Relaxed surfaces of BiLu7Mo4O24 (P1)

Miller indices refer to the conventional cell with roughly a = 7.6 Å, b = 5.3 Å, c = 11.3 Å, alpha = 90.0°, beta = 104.8°, gamma = 90.0°. A slab's termination, or an adsorbate's site, needn't be the most stable one. Unless it was free, the lattice is the bulk crystal's, which may come from another functional.

A (01-3) slab (4 Bi, 28 Lu, 16 Mo and 96 O atoms), relaxed in r2SCAN+U with the first 60 atoms held:
144
Lattice="7.548 0 0 -2.7582 19.2248 0 0 0 27.2452" pbc="T T F"
O 4.811 0.33 11.55
O 1.075 12.141 11.498
O -2.623 18.6 11.456
O 6.153 2.645 11.644
O -0.565 15.612 11.64
Mo 5.182 10.463 11.84
Mo 6.541 0.773 11.899
Lu 3.149 13.171 11.904
Lu 4.954 16.422 11.893
O 4.205 6.349 12.013
Lu 1.356 10.022 11.975
Lu -0.635 13.429 12.041
Lu 0.798 3.893 12.207
Bi 6.386 7.298 12.246
O 3.43 10.945 12.164
Lu 2.73 0.885 12.342
Lu 4.508 4.11 12.342
Mo 2.513 6.898 12.35
Mo 1.135 16.516 12.372
O 0.71 1.71 12.596
O 1.536 14.654 12.658
O 2.867 16.986 12.671
O 6.612 5.137 12.756
O 0.023 17.943 12.81
O 0.882 7.957 13.005
O 4.982 9.058 13.005
O -1.206 11.384 12.956
O 4.788 14.374 12.992
O 2.46 4.891 13.186
O 6.368 0.25 13.639
O 4.089 2.165 13.607
O -2.309 16.766 14.027
O 2.944 7.256 14.212
O 1.373 10.341 14.22
O 2.732 12.672 14.228
O -0.631 13.869 14.214
O 0.169 3.708 14.449
O 4.845 4.663 14.543
O 1.109 16.473 14.491
O 2.227 0.72 14.633
O 6.187 6.978 14.637
Mo 5.216 14.796 14.833
Lu 0.198 1.53 14.887
Mo 6.575 5.106 14.892
Lu 3.183 17.504 14.897
O 4.239 10.682 15.007
Lu 1.39 14.355 14.968
Lu -0.601 17.762 15.034
Lu 0.832 8.226 15.2
Bi -1.127 11.63 15.239
O 3.464 15.278 15.157
Lu 2.764 5.218 15.336
Lu 4.542 8.443 15.335
Mo 2.547 11.231 15.343
Mo 3.927 1.624 15.365
O 0.744 6.043 15.589
O 5.659 2.094 15.665
O -0.902 9.47 15.749
O 1.57 18.987 15.651
O 2.815 3.051 15.803
O 1.488 12.31 7.535
O 5.743 5.358 7.571
O 4.681 14.525 8.136
O 1.186 1.681 8.365
O 2.539 4.077 8.386
O 5.122 8.063 8.4
O -0.029 17.807 8.442
O 1.199 7.889 8.453
O 1.962 15.272 8.468
O -0.678 11.194 8.629
O 3.415 17.508 8.584
O 4.031 1.803 8.704
Mo 5.183 6.169 8.97
Lu -0.533 9.097 9.049
Mo 3.596 15.706 8.96
Lu 1.285 5.837 9.115
Lu 3.094 8.714 9.13
Lu 5.24 12.486 9.06
Mo 2.48 2.538 9.249
Bi 6.351 2.898 9.221
O 3.349 6.508 9.22
Mo 1.146 12.142 9.176
Lu -1.927 18.706 9.248
Lu -0.085 15.873 9.356
Lu 1.559 18.868 9.396
O 1.543 10.289 9.622
O -0.187 13.549 9.558
O 2.881 12.646 9.66
O -2.09 16.565 9.719
O 6.575 0.828 9.788
O -0.813 6.742 9.851
O 0.547 3.816 9.984
O 4.72 10.209 10.021
O 5.086 4.67 10.111
O 2.416 0.495 10.284
O 1.362 16.981 10.612
O 3.549 15.133 10.695
O 2.844 2.97 11.114
O 5.202 12.523 11.107
O -0.672 9.465 11.185
O 1.356 6.015 11.259
O 2.727 8.366 11.256
O 0.928 12.334 16.024
O 4.964 13.38 15.984
O -2.683 18.698 16.038
O 2.511 9.138 16.124
O -1.272 15.736 16.066
O 4.145 6.516 16.545
O 6.331 4.644 16.632
O 0.507 1.912 16.948
O 2.714 16.988 17.07
O 3.003 11.483 17.188
O 1.163 14.858 17.154
O -0.454 18.116 17.29
O 3.889 1.574 17.46
O 2.254 5.08 17.526
O 4.843 8.983 17.601
O 0.366 8.087 17.7
O -1.373 11.315 17.711
Lu 6.136 2.704 17.84
Lu 1.55 18.753 17.821
Lu 0.243 5.74 17.889
Mo -2.248 19.121 17.929
Lu 2.099 2.92 18.001
Mo -0.98 9.466 18.115
Lu 4.603 12.92 18.073
O 4.386 15.147 18.127
Lu 2.47 9.112 18.177
Lu 0.798 12.523 18.164
Mo 2.532 15.521 18.2
O 6.293 0.522 18.339
Mo 4.106 5.921 18.285
Bi -1.086 15.859 18.265
O 0.881 10.439 18.609
O 4.286 4.133 18.677
O -0.981 13.706 18.665
O 0.174 3.818 18.784
O 5.746 6.367 18.753
O 2.588 13.648 18.871
O 5.008 17.663 18.868
O 1.599 0.844 18.971
O 3.035 7.106 19.125
O 1.775 16.444 19.456
O -1.278 9.278 19.759

A (01-3) slab (4 Bi, 28 Lu, 16 Mo and 96 O atoms), relaxed in r2SCAN+U with the first 61 atoms held:
144
Lattice="7.548 0 0 -2.7582 19.2248 0 0 0 26.8245" pbc="T T F"
O 2.227 0.72 11.22
O 6.187 6.978 11.223
Mo 5.216 14.796 11.419
Lu 0.198 1.53 11.473
Mo 6.575 5.106 11.478
Lu 3.183 17.504 11.483
O 4.239 10.682 11.593
Lu 1.39 14.355 11.554
Lu -0.601 17.762 11.62
O 3.464 15.278 11.743
Lu 0.832 8.226 11.786
Bi -1.127 11.63 11.825
Lu 2.764 5.218 11.922
Lu 4.542 8.443 11.922
Mo 2.547 11.231 11.929
Mo 3.927 1.624 11.951
O 0.744 6.043 12.175
O 1.57 18.987 12.237
O 5.659 2.094 12.251
O -0.902 9.47 12.335
O 2.815 3.051 12.389
O -1.172 15.717 12.535
O 0.916 12.29 12.585
O 5.016 13.391 12.585
O 4.822 18.707 12.572
O 2.494 9.223 12.765
O 6.402 4.583 13.218
O 4.123 6.498 13.186
O 0.483 1.874 13.607
O 2.978 11.589 13.791
O 1.407 14.673 13.799
O 2.766 17.005 13.807
O -0.597 18.202 13.793
O 0.203 8.041 14.029
O 3.901 1.581 14.071
O 4.88 8.996 14.122
O 2.261 5.052 14.213
O -1.327 11.31 14.216
Mo -2.298 19.129 14.412
Lu 5.976 2.612 14.476
Lu 0.232 5.863 14.466
Mo -0.939 9.439 14.471
Lu 1.424 18.688 14.547
Lu 2.192 2.87 14.613
O 4.273 15.014 14.586
O 6.256 0.386 14.736
Lu 0.866 12.559 14.779
Bi -1.093 15.963 14.818
Mo 3.961 5.957 14.944
Lu 2.798 9.551 14.915
Lu 4.576 12.776 14.915
Mo 2.581 15.564 14.923
O 4.363 4.095 15.23
O 5.694 6.427 15.244
O 0.778 10.376 15.169
O -0.868 13.802 15.328
O 2.849 7.384 15.383
O 1.62 0.825 15.528
O 0.066 3.815 15.565
O 0.95 16.623 15.578
O -2.498 17.724 15.578
O 5.685 9.672 7.076
O 4.655 18.756 7.684
O 1.17 6.025 7.949
O 2.572 8.411 7.943
O 5.15 12.41 7.934
O -0.46 15.535 7.938
O 4.716 0.344 8.028
O 2.737 2.903 8.022
O 1.271 12.237 7.981
O 6.189 2.556 8.099
O 4.041 6.129 8.235
O 2.501 16.807 8.181
Mo 6.363 0.776 8.502
Mo 5.207 10.463 8.51
Lu -2.212 16.789 8.545
Lu -0.501 13.294 8.581
Lu 1.334 10.149 8.691
Lu 3.171 13.027 8.722
Lu 0.848 3.814 8.818
Mo 2.508 6.867 8.811
Bi 6.418 7.185 8.77
O 3.392 10.851 8.789
Lu 2.702 1.007 8.943
Mo 1.008 16.328 8.898
Lu 4.343 3.986 8.994
O -0.267 17.818 9.071
O 0.658 1.621 9.262
O 6.555 5.128 9.309
O -0.746 11.087 9.303
O 1.534 14.553 9.272
O 0.576 8.157 9.544
O 4.754 14.648 9.5
O 5.145 9.025 9.659
O 2.439 4.835 9.836
O 6.299 0.127 10.214
O 4.163 2.08 10.165
O 2.881 7.313 10.645
O -2.382 16.913 10.588
O -0.658 13.876 10.688
O 1.385 10.364 10.817
O 2.775 12.734 10.838
O 1.171 16.555 10.825
O 0.143 3.704 10.977
O 4.84 4.652 11.122
O 2.537 13.558 15.74
O 4.194 10.823 16.078
O -1.172 8.963 16.184
O 0.554 6.249 16.502
O 5.495 2.063 16.581
O 3 15.988 16.669
O 1.191 19.16 16.681
O 2.301 3.286 16.819
O 3.893 5.866 17.004
O 2.28 9.419 17.086
O 0.209 12.292 17.116
O 4.94 13.315 17.07
O -1.272 15.689 17.14
Lu 4.374 3.784 17.41
Lu 6.167 7.013 17.435
Mo 0.572 4.21 17.496
Lu 0.28 10.075 17.479
Lu 2.148 7.254 17.59
Mo -0.83 13.758 17.638
O 7.135 0.207 17.727
Lu 0.792 16.82 17.735
Mo 5.293 0.601 17.795
Bi 1.656 0.848 17.822
Mo 4.136 10.26 17.842
O 6.316 4.838 17.868
Lu 4.604 17.001 17.926
Lu 2.981 13.844 17.964
O 0.912 14.697 18.013
O 4.291 8.436 18.216
O 5.782 10.628 18.33
O -0.948 18.017 18.335
O 0.259 2.766 18.432
O 0.207 8.127 18.355
O 2.463 18.092 18.542
O 1.594 5.192 18.564
O 3.139 11.479 18.672
O 4.506 1.693 18.92
O 3.903 15.373 19.005
O -1.167 13.502 19.261

A (013) slab (4 Bi, 28 Lu, 16 Mo and 96 O atoms), relaxed in r2SCAN+U with the first 58 atoms held:
144
Lattice="7.548 0 0 -2.9632 19.194 0 0 0 27.1841" pbc="T T F"
O 1.207 15.779 11.431
O 5.102 4.014 11.474
O -0.054 13.402 11.504
O 6.814 0.532 11.695
Mo 0.998 5.651 11.823
Mo -0.484 15.271 11.826
Lu 3.047 2.94 11.857
Lu 4.817 6.132 11.904
Lu -1.676 18.849 11.883
O 1.882 9.678 11.959
Lu 6.811 2.721 12.05
Lu 5.383 12.135 12.063
O 2.73 5.205 12.157
Lu -0.199 8.74 12.198
Lu 1.545 11.932 12.218
Bi 3.389 15.227 12.237
Mo 3.612 9.195 12.25
Mo 2.15 18.82 12.344
O 4.685 1.497 12.598
O -2.116 14.284 12.586
O -0.503 10.867 12.651
O 0.398 18.347 12.68
O 3.31 17.451 12.812
O 5.329 8.212 12.881
O 1.434 1.711 12.979
O -0.114 4.738 13.004
O 1.16 7.106 12.95
O 3.648 11.183 13.033
O 1.985 13.895 13.616
O -0.299 15.806 13.568
O -1.957 18.548 14.034
O 3.473 3.422 14.145
O 4.788 5.773 14.096
O 3.224 8.773 14.092
O 6.88 2.326 14.233
O 1.241 11.45 14.429
O -1.625 12.306 14.387
O -0.019 9.073 14.502
O 2.173 18.879 14.472
O 3.885 15.397 14.693
Mo 1.032 1.322 14.822
Mo -0.45 10.941 14.824
Lu 4.851 1.803 14.902
Lu -1.642 14.52 14.881
Lu 0.118 17.805 14.855
O 1.916 5.348 14.957
Lu 3.882 17.585 15.048
Lu 5.417 7.806 15.061
O 2.764 0.876 15.155
Lu -0.165 4.411 15.197
Mo 3.646 4.866 15.248
Lu 1.579 7.603 15.216
Bi 3.423 10.898 15.235
Mo 2.184 14.49 15.342
O -0.469 6.538 15.649
O 5.467 9.954 15.584
O 1.756 16.362 15.596
O 0.432 14.017 15.678
O 4.678 3.828 7.493
O 0.031 10.912 7.773
O 3.986 0.886 8.181
O 1.285 1.526 8.171
O 0.981 8.126 8.247
O 3.524 11.984 8.174
O 4.798 14.397 8.205
O 3.251 17.351 8.22
O 4.989 8.263 8.429
O -0.685 4.991 8.516
O -0.228 17.751 8.555
O 1.9 14.118 8.659
Mo 2.496 0.387 8.888
Mo 0.895 9.929 8.949
Bi 6.32 0.107 9.023
Lu 0.862 3.657 9.032
Lu -0.847 7.023 9.037
Lu 3.069 7.42 9.045
Lu 4.829 10.327 8.987
Mo 5.006 4.01 9.139
O 2.751 9.626 9.091
Mo 3.574 13.474 9.105
Lu -2.264 16.467 9.14
Lu -0.119 13.093 9.299
Lu 1.606 16.35 9.297
O 6.353 2.741 9.562
O 3.282 3.463 9.63
O 4.626 5.869 9.567
O -0.498 15.184 9.645
O -2.294 18.583 9.723
O 5.563 12.276 9.794
O 1.425 5.943 9.984
O -0.432 9.273 10.029
O 1.111 11.438 10.073
O 3.578 15.553 10.108
O 1.961 18.302 10.539
O 2.636 0.932 10.618
O 3.29 13.051 10.951
O 0.977 3.618 11.091
O 4.746 10.071 11.104
O -0.692 6.712 11.189
O 3.41 7.729 11.152
O -1.662 16.614 11.373
O 3.343 13.134 15.808
O 1.219 2.788 15.931
O 5.382 3.816 15.88
O -0.049 0.419 15.992
O 3.729 6.894 16.117
O -1.56 16.644 16.071
O 2.027 9.525 16.555
O -0.203 11.446 16.557
O -1.929 14.219 16.95
O 3.248 4.445 17.041
O 0.588 18.313 17.002
O 5.099 1.267 17.055
O 3.697 17.43 17.303
O 1.269 7.177 17.43
O 2.207 14.583 17.441
O 0.116 4.698 17.534
O 3.918 11.066 17.525
O 5.828 7.957 17.732
Lu 0.025 13.388 17.809
Lu 1.806 16.633 17.796
Lu 5.924 10.376 17.893
Mo -1.891 16.211 17.943
O 1.923 0.901 18.027
Lu 1.615 3.093 18.035
Lu 5.51 3.418 18.014
Mo -0.301 6.523 18.001
Lu 4.018 13.204 18
Lu 7.408 0.162 18.116
Mo 3.772 0.583 18.143
Bi 3.88 6.92 18.232
Mo 2.016 10.254 18.269
O 5.418 5.502 18.428
O -0.208 15.613 18.416
O -0.318 2.252 18.633
O 1.82 12.078 18.567
O 0.373 9.793 18.756
O -1.569 12.307 18.76
O 3.707 2.391 18.859
O 4.472 15.319 18.915
O -1.796 17.723 18.863
O 3.065 9.306 19.293
O 1.68 18.79 19.309
O 0.029 6.583 19.652

A (21-1) slab (4 Bi, 28 Lu, 16 Mo and 96 O atoms), relaxed in r2SCAN+U with the first 58 atoms held:
144
Lattice="12.4629 0 0 6.1628 11.3534 0 0 0 27.4925" pbc="T T F"
O 11.62 3.625 11.645
O 8.419 9.155 11.629
O 11.491 8.401 11.694
Lu 7.283 3.603 11.815
O 11.475 11.083 11.89
Lu 7.159 7.246 12.004
Mo 10.224 9.709 12.004
Mo 16.462 9.691 11.992
O 15.192 5.885 12.125
Lu 4.232 1.761 12.161
Bi 13.747 4 12.207
Lu 10.436 1.887 12.302
O 5.714 9.15 12.342
Lu 7.088 10.963 12.269
Mo 10.576 5.319 12.424
Lu 13.651 7.77 12.397
Mo 4.434 5.286 12.451
Lu 7.384 0.046 12.614
O 9.345 3.934 12.573
O 9.336 6.624 12.725
O 3.013 0.027 12.78
O 12.372 5.894 12.826
O 6.258 2.07 13.015
O 6.485 5.236 13.019
O 15.774 8.353 12.999
O 3.56 3.605 13.192
O 15.773 11.036 13.216
O 12.576 1.466 13.286
O 10.086 9.16 13.733
O 12.986 9.491 13.759
O 4.415 5.823 14.227
O 7.283 7.591 14.28
O 13.477 3.704 14.449
O 7.309 10.281 14.431
O 10.434 2.07 14.466
O 10.645 5.233 14.498
O 4.481 1.456 14.699
O 13.845 7.28 14.714
O 7.554 0.703 14.764
Lu 9.508 7.258 14.885
O 7.538 3.384 14.96
Mo 6.287 2.011 15.074
Mo 12.524 1.992 15.062
Lu 9.384 10.901 15.073
Lu 6.458 5.416 15.231
O 17.417 9.54 15.195
Lu 3.151 3.264 15.338
Bi 15.972 7.655 15.277
O 1.776 1.452 15.412
Lu 12.662 5.541 15.372
Lu 9.714 0.072 15.466
Mo 6.659 8.941 15.521
Mo 12.801 8.974 15.494
O 11.57 7.589 15.643
Lu 9.61 3.701 15.683
O 11.561 10.279 15.795
O 5.239 3.682 15.85
O 14.598 9.549 15.896
O 13.507 5.865 7.543
O 8.283 2.031 7.554
O 2.897 0.216 8.238
O 3.131 2.943 8.206
O 6.638 5.661 8.222
O 15.32 7.763 8.386
O 5.926 9.458 8.434
O 9.487 4.872 8.497
O 12.288 9.323 8.457
O 9.248 7.507 8.628
O 13.071 2.285 8.817
Mo 14.442 6.154 8.938
Lu 11.217 11.163 8.9
O 15.565 11.265 8.884
Bi 11.566 0.074 9.017
Mo 8.212 5.984 9.023
O 3.739 5.483 9.056
Mo 8.384 1.642 9.195
Mo 2.292 1.721 9.186
Lu 5.024 3.638 9.159
Lu 5.017 7.512 9.154
Lu 8.01 9.457 9.264
Lu 14.296 9.552 9.28
O 7.049 0.32 9.44
Lu 11.483 3.964 9.484
Lu 11.297 7.86 9.567
O 10.113 2.344 9.663
O 7.105 3.035 9.654
O 4.491 1.631 9.902
O 7.065 7.642 9.887
O 13.544 4.82 9.95
O 10.141 9.716 9.996
O 13.481 7.397 10.113
O 7.402 11.312 10.154
O 16.433 9.054 10.307
O 10.81 5.823 10.64
O 7.985 5.47 10.726
O 2.301 2.252 10.978
O 11.215 0.033 11.239
O 5.06 3.925 11.245
O 5.076 6.589 11.31
O 14.309 9.747 11.423
O 8.422 1.606 11.514
O 8.472 5.7 16.034
O 11.863 0.727 16.115
O 8.687 8.881 16.099
O 11.833 3.366 16.259
O 5.797 7.289 16.276
O 14.698 5.06 16.553
O 8.971 1.787 16.805
O 6.105 1.466 16.855
O 9.54 11.277 17.243
O 6.652 9.642 17.298
O 3.32 2.579 17.386
O 15.73 7.331 17.447
O 12.9 8.964 17.51
O 12.418 5.633 17.594
O 16.117 10.892 17.641
O 9.789 4.269 17.868
O 6.644 5.044 17.892
Lu 11.702 10.867 17.983
Lu 5.298 3.229 18.055
O 9.783 6.968 18.114
Lu 11.942 3.648 18.317
Mo 8.454 5.629 18.339
Mo 14.682 5.615 18.325
Lu 8.727 9.024 18.273
Lu 14.985 9.155 18.283
Lu 5.36 7.002 18.363
Mo 2.665 1.128 18.525
Mo 8.582 1.381 18.518
O 13.473 1.919 18.533
Lu 11.805 7.488 18.527
Bi 17.928 10.756 18.724
O 3.96 5.207 18.792
O 7.43 7.347 18.761
O 13.809 11.155 18.863
O 7.33 2.51 19.007
O 10.744 9.318 19.003
O 13.962 7.109 19.215
O 17.041 8.892 19.238
O 13.865 4.41 19.308
O 8.174 10.961 19.324
O 4.209 1.44 19.426
O 10.035 1.694 19.443
O 8.556 5.172 19.958

A (-211) slab (4 Bi, 28 Lu, 16 Mo and 96 O atoms), relaxed in r2SCAN+U with the first 58 atoms held:
144
Lattice="12.4627 0 0 6.2039 11.4216 0 0 0 27.4475" pbc="T T F"
O 6.888 8.147 11.584
O 9.835 2.291 11.651
O 16.26 8.843 11.724
Lu 1.797 2.245 11.819
O 3.882 6.151 11.818
Mo 5.084 7.556 11.968
Mo 11.252 7.632 11.96
Lu 8.132 10.047 11.983
O 6.413 0.032 12.088
Lu 7.749 1.846 12.171
Lu 11.01 4.031 12.205
Lu 4.939 4.124 12.163
Lu 8.216 6.337 12.208
O 9.541 8.162 12.311
Mo 4.679 0.57 12.426
Mo 10.931 0.575 12.417
Lu 14.03 9.593 12.407
Bi 14.171 5.897 12.515
O 12.148 1.962 12.594
O 6.152 5.888 12.748
O 5.919 10.687 12.706
O 9.096 0.037 12.772
O 2.643 0.615 13.013
O 2.918 3.747 12.992
O 11.922 8.941 13.032
O 5.64 2.252 13.128
O 8.974 4.522 13.24
O 11.871 6.268 13.175
O 14.756 7.875 13.723
O 5.253 8.097 13.725
O 10.937 11.392 14.187
O 8.1 2.244 14.303
O 8.007 9.67 14.266
O 11.075 3.921 14.405
O 8.039 6.989 14.404
O 10.841 0.565 14.468
O 4.662 4.477 14.636
O 13.814 10.042 14.702
O 14.035 5.173 14.776
O 1.657 2.481 14.869
Lu 5.776 9.996 14.87
Mo 2.859 3.886 15.019
Mo 9.026 3.962 15.011
Lu 5.906 6.377 15.034
O 10.392 7.783 15.139
Lu 2.714 0.454 15.214
Lu 11.728 9.597 15.223
Lu 8.785 0.36 15.257
Lu 5.991 2.667 15.259
O 7.315 4.492 15.363
Lu 11.805 5.923 15.459
Mo 8.658 8.321 15.477
Mo 14.91 8.327 15.469
Bi 11.946 2.226 15.567
O 16.126 9.713 15.645
O 3.927 2.218 15.8
O 16.157 7.017 15.758
O 13.075 7.788 15.823
O 14.226 11.42 7.548
O 13.232 3.794 7.57
O 2.526 0.298 8.213
O 6.09 2.897 8.289
O 6.113 5.602 8.298
O 9.311 7.709 8.338
O 12.419 9.517 8.346
O 6.299 9.814 8.404
O 12.095 1.04 8.517
O 15.335 7.82 8.457
O 8.641 3.855 8.73
O 12.067 5.926 8.776
Mo 13.272 11.161 8.935
O 5.325 0.383 8.998
Lu 10.246 9.664 9.005
Mo 7.136 11.346 8.967
Lu 9.942 5.798 9.145
Lu 4.019 6.021 9.111
Lu 4.04 2.205 9.161
Mo 6.885 4.179 9.19
Mo 13.102 4.241 9.192
Lu 13.275 7.649 9.201
Lu 7.328 7.876 9.207
Bi 16.313 9.429 9.388
Lu 10.042 1.928 9.519
O 14.42 5.567 9.496
O 1.954 2.858 9.662
O 11.311 3.637 9.668
O 4.598 4.172 9.945
O 5.147 7.627 9.93
O 8.308 9.64 9.882
O 7.962 1.077 9.95
O 7.883 5.98 10.097
O 14.189 9.885 10.118
O 11.22 8.167 10.218
O 10.76 0.154 10.648
O 1.131 0.371 10.712
O 6.911 3.593 10.968
O 4.021 1.921 11.238
O 10.313 5.913 11.255
O 10.297 10.693 11.307
O 13.329 7.595 11.36
O 13.072 4.24 11.473
O 0.661 0.103 15.973
O 6.597 8.329 16.033
O 9.676 5.215 16.139
O 9.606 2.541 16.193
O 9.596 10.012 16.165
O 6.784 0.885 16.432
O 12.607 4.159 16.775
O 3.08 4.413 16.827
O 8.72 7.743 17.205
O 5.731 5.992 17.317
O 11.98 9.936 17.28
O 8.979 0.115 17.533
O 5.806 3.38 17.457
O 11.705 6.353 17.563
O 14.856 8.449 17.558
O 2.336 0.894 17.76
O 11.651 1.503 17.84
Lu 3.714 2.555 17.94
Lu 3.544 6.469 17.869
O 17.91 10.206 17.901
Mo 0.606 0.171 18.216
Mo 6.75 0.267 18.237
Lu 9.54 2.108 18.243
Lu 6.606 8.144 18.182
Lu 12.67 8.148 18.235
Lu 9.951 10.093 18.281
O 8.415 4.031 18.446
Mo 6.679 4.726 18.482
Mo 12.934 4.665 18.472
Lu 9.768 6.295 18.468
O 4.975 0.66 18.631
O 7.813 9.936 18.592
O 13.969 6.185 18.8
Bi 16.017 9.835 18.829
O 14.169 3.492 18.96
O 4.604 7.882 18.99
O 7.57 6.348 19.066
O 10.639 8.228 19.11
O 7.569 1.527 19.163
O 13.423 10.257 19.236
O 11.43 4.487 19.387
O 0.476 0.592 19.848
O 5.706 4.452 19.856
